Relaxed structures from a DFT study of a free-standing (100) film of 8 cation layers cut from rock salt (Fm-3m) MgO; 2×2 cell, with 2 × (O replaced by NH) on each face per 35 Å² cell

They can include metastable forms, forms that only their symmetry keeps from distorting, and reference structures, such as a clean host or a free molecule. Many lattices were held, and may come from another functional. Learned potentials proposed many of the starting structures, and made any amorphous part.

A film (4 H, 32 Mg, 4 N and 28 O atoms), relaxed in r2SCAN+rVV10:
68
Lattice="5.9211 0 0 0 5.9211 0 0 0 31.2" pbc="T T F"
H 0.002 0.002 6.993
H 2.963 2.963 6.993
N 0.002 0.002 8.022
N 2.962 2.962 8.022
O 2.962 0.002 8.303
Mg 1.482 1.482 8.288
Mg 4.443 1.482 8.288
O 0.002 2.962 8.303
Mg 1.482 4.442 8.288
Mg 4.443 4.443 8.288
Mg 0.002 0.001 10.373
Mg 2.963 0.001 10.352
O 1.482 1.482 10.373
O 4.443 1.482 10.373
Mg 0.002 2.962 10.352
Mg 2.963 2.962 10.373
O 1.482 4.442 10.373
O 4.443 4.442 10.373
O 0.002 0.001 12.459
O 2.962 0.001 12.462
Mg 1.482 1.482 12.463
Mg 4.442 1.482 12.463
O 0.002 2.962 12.462
O 2.962 2.962 12.459
Mg 1.482 4.442 12.463
Mg 4.442 4.442 12.463
Mg 0.001 0.002 14.554
Mg 2.962 0.002 14.553
O 1.481 1.482 14.554
O 4.442 1.482 14.554
Mg 0.001 2.962 14.553
Mg 2.962 2.962 14.554
O 1.481 4.443 14.554
O 4.442 4.443 14.554
O 0.001 0.002 16.646
O 2.961 0.002 16.646
Mg 1.481 1.482 16.647
Mg 4.441 1.482 16.646
O 0.001 2.962 16.646
O 2.961 2.962 16.646
Mg 1.481 4.443 16.646
Mg 4.441 4.443 16.647
Mg 0 0.002 18.737
Mg 2.961 0.002 18.737
O 1.48 1.482 18.738
O 4.441 1.482 18.741
Mg 0 2.963 18.737
Mg 2.961 2.963 18.737
O 1.48 4.443 18.741
O 4.441 4.443 18.738
O 0 0.002 20.827
O 2.96 0.002 20.827
Mg 1.48 1.483 20.848
Mg 4.441 1.483 20.827
O 0 2.963 20.827
O 2.961 2.963 20.827
Mg 1.48 4.443 20.827
Mg 4.441 4.443 20.848
Mg 0 0.002 22.912
Mg 2.961 0.003 22.912
O 1.48 1.483 22.897
Mg 0 2.963 22.912
Mg 2.961 2.963 22.912
O 4.441 4.443 22.897
N 4.441 1.483 23.178
N 1.481 4.443 23.178
H 4.441 1.483 24.207
H 1.48 4.444 24.207

A film (4 H, 32 Mg, 4 N and 28 O atoms), relaxed in r2SCAN+rVV10:
68
Lattice="5.9211 0 0 0 5.9211 0 0 0 31.2" pbc="T T F"
H 5.917 2.953 7.018
H 5.917 5.914 7.018
N 5.917 2.955 8.047
N 5.917 5.915 8.047
O 2.957 2.955 8.248
O 2.957 5.916 8.248
Mg 1.516 1.475 8.264
Mg 4.397 1.474 8.264
Mg 1.516 4.435 8.264
Mg 4.398 4.435 8.264
O 1.467 1.476 10.339
O 4.447 1.476 10.339
Mg 2.957 2.956 10.338
Mg 5.918 2.956 10.313
O 1.467 4.436 10.339
O 4.447 4.436 10.339
Mg 2.957 5.917 10.338
Mg 5.918 5.916 10.313
Mg 1.473 1.477 12.429
Mg 4.442 1.477 12.429
O 2.958 2.957 12.426
O 5.918 2.957 12.428
Mg 1.473 4.437 12.429
Mg 4.442 4.437 12.429
O 2.958 5.917 12.426
O 5.918 5.917 12.428
O 1.478 1.477 14.522
O 4.439 1.477 14.522
Mg 2.959 2.957 14.522
Mg 5.919 2.957 14.523
O 1.478 4.437 14.522
O 4.439 4.437 14.522
Mg 2.959 5.918 14.522
Mg 5.919 5.918 14.523
Mg 1.48 1.477 16.617
Mg 4.44 1.477 16.616
O 2.96 2.957 16.617
O 5.92 2.957 16.617
Mg 1.479 4.437 16.616
Mg 4.44 4.437 16.617
O 2.96 5.918 16.617
O 5.92 5.918 16.617
O 1.48 1.477 18.71
O 4.441 1.477 18.713
Mg 0 2.957 18.71
Mg 2.961 2.957 18.71
O 1.48 4.437 18.713
O 4.441 4.437 18.71
Mg 0 5.918 18.71
Mg 2.961 5.918 18.71
Mg 1.481 1.477 20.821
Mg 4.442 1.477 20.8
O 0.001 2.957 20.801
O 2.961 2.957 20.801
Mg 1.481 4.437 20.8
Mg 4.442 4.437 20.821
O 0.001 5.918 20.801
O 2.961 5.918 20.801
O 1.481 1.477 22.87
Mg 0.001 2.956 22.886
Mg 2.962 2.957 22.886
O 4.442 4.437 22.87
Mg 0.001 5.917 22.886
Mg 2.961 5.917 22.886
N 4.442 1.476 23.153
N 1.481 4.437 23.153
H 4.44 1.475 24.182
H 1.48 4.435 24.182

A film (4 H, 32 Mg, 4 N and 28 O atoms), relaxed in r2SCAN+rVV10:
68
Lattice="5.9211 0 0 0 5.9211 0 0 0 31.1" pbc="T T F"
H 0 0.001 7.007
H 0 2.962 7.007
N 0 0.003 8.035
N 0 2.964 8.035
O 2.961 0.003 8.237
O 2.961 2.963 8.237
Mg 1.52 1.483 8.253
Mg 4.401 1.483 8.253
Mg 1.52 4.444 8.253
Mg 4.401 4.444 8.253
Mg 0 0.002 10.3
Mg 2.961 0.002 10.326
O 1.47 1.482 10.326
O 4.451 1.482 10.326
Mg 0 2.963 10.3
Mg 2.961 2.963 10.326
O 1.47 4.443 10.326
O 4.451 4.443 10.326
O 0 0.002 12.412
O 2.961 0.002 12.41
Mg 1.476 1.482 12.414
Mg 4.445 1.482 12.414
O 0 2.962 12.412
O 2.961 2.962 12.41
Mg 1.476 4.442 12.414
Mg 4.445 4.443 12.414
Mg 0 0.002 14.504
Mg 2.961 0.002 14.503
O 1.481 1.482 14.505
O 4.441 1.482 14.505
Mg 0 2.962 14.504
Mg 2.961 2.962 14.503
O 1.481 4.443 14.504
O 4.441 4.443 14.504
O 0.001 0.002 16.595
O 2.961 0.002 16.596
Mg 1.481 1.482 16.596
Mg 4.442 1.482 16.596
O 0.001 2.963 16.595
O 2.961 2.963 16.596
Mg 1.481 4.443 16.597
Mg 4.442 4.443 16.597
Mg 0.001 0.006 18.686
Mg 2.962 0.006 18.686
O 1.481 1.482 18.688
O 4.442 1.482 18.688
Mg 0.001 2.958 18.686
Mg 2.962 2.958 18.686
O 1.481 4.443 18.69
O 4.442 4.443 18.69
O 0.001 0.012 20.774
O 2.962 0.012 20.774
Mg 1.482 1.483 20.8
Mg 4.442 1.483 20.8
O 0.001 2.953 20.774
O 2.962 2.953 20.774
Mg 1.481 4.443 20.774
Mg 4.442 4.443 20.774
Mg 0.001 3.003 22.847
Mg 2.962 3.003 22.847
Mg 0.001 5.884 22.847
Mg 2.962 5.884 22.847
O 1.481 4.444 22.863
O 4.442 4.444 22.863
N 1.481 1.483 23.065
N 4.442 1.483 23.065
H 1.482 1.483 24.093
H 4.442 1.483 24.093
